Relaxed point defects in Bi2S2Se (Pnma)

Each is one defect in a periodic cell, named by the atoms that it adds and removes. Nearby atoms may have rearranged, and its site needn't be the most stable one. Unless it was free, the lattice is the bulk crystal's, which may come from another functional.

One Bi vacancy (Bi23S24Se12, net moment 1 μB), relaxed in r2SCAN+rVV10:
59
Lattice="0 0 11.1836 11.5887 0 0 11.5887 12.0823 11.1836" pbc="T T T"
Bi 5.858 1.018 1.789
Se 2.561 1.009 2.146
Bi 11.787 1.021 3.648
S 5.266 2.897 4.051
Se 7.359 2.271 4.346
S 12.982 3.01 4.931
Bi 3.944 0.91 6.023
Bi 15.662 4.979 5.974
S 10.115 0.99 6.099
S 10.248 5.106 6.167
S 6.381 4.943 7.089
S 6.264 0.86 7.184
Bi 11.339 3.007 7.396
Bi 11.503 7.064 7.453
Se 3.221 2.975 7.835
Se 14.895 7.035 7.757
Se 8.996 3.044 8.962
Se 9.07 7.064 8.953
Bi 5.71 2.989 9.168
Bi 17.311 6.968 9.319
S 12.121 1.03 9.681
S 12.145 5.03 9.687
S 12.136 9.087 9.717
S 16.066 5.005 10.53
S 4.441 0.957 10.581
S 16.038 8.957 10.59
Bi 9.771 1.034 10.805
Bi 9.8 5.067 10.824
Bi 9.787 9.074 10.836
Bi 13.406 3.04 11.441
Bi 13.401 11.087 11.448
Bi 13.458 7.088 11.466
S 7.208 2.958 11.792
S 7.235 7.019 11.818
S 18.835 11.082 11.918
S 11.069 3.041 12.598
S 11.091 7.061 12.606
S 11.052 11.085 12.596
Bi 6.001 4.998 13.072
Bi 17.582 9.045 13.11
Se 14.188 5.035 13.327
Se 14.151 9.091 13.349
Se 8.404 4.898 14.515
Se 19.948 8.995 14.657
Bi 11.778 5.048 14.809
Bi 11.726 9.072 14.812
S 16.879 6.96 15.343
S 16.835 11.062 15.321
S 12.996 7.087 16.098
S 12.981 11.099 16.118
Bi 7.693 6.767 16.412
Bi 19.079 10.929 16.6
Bi 15.565 8.981 17.015
S 10.226 9.071 17.382
S 17.961 9.08 18.159
Bi 11.398 11.118 18.592
Se 14.794 10.952 18.996
Se 20.589 11.082 20.151
Bi 17.244 11.036 20.42
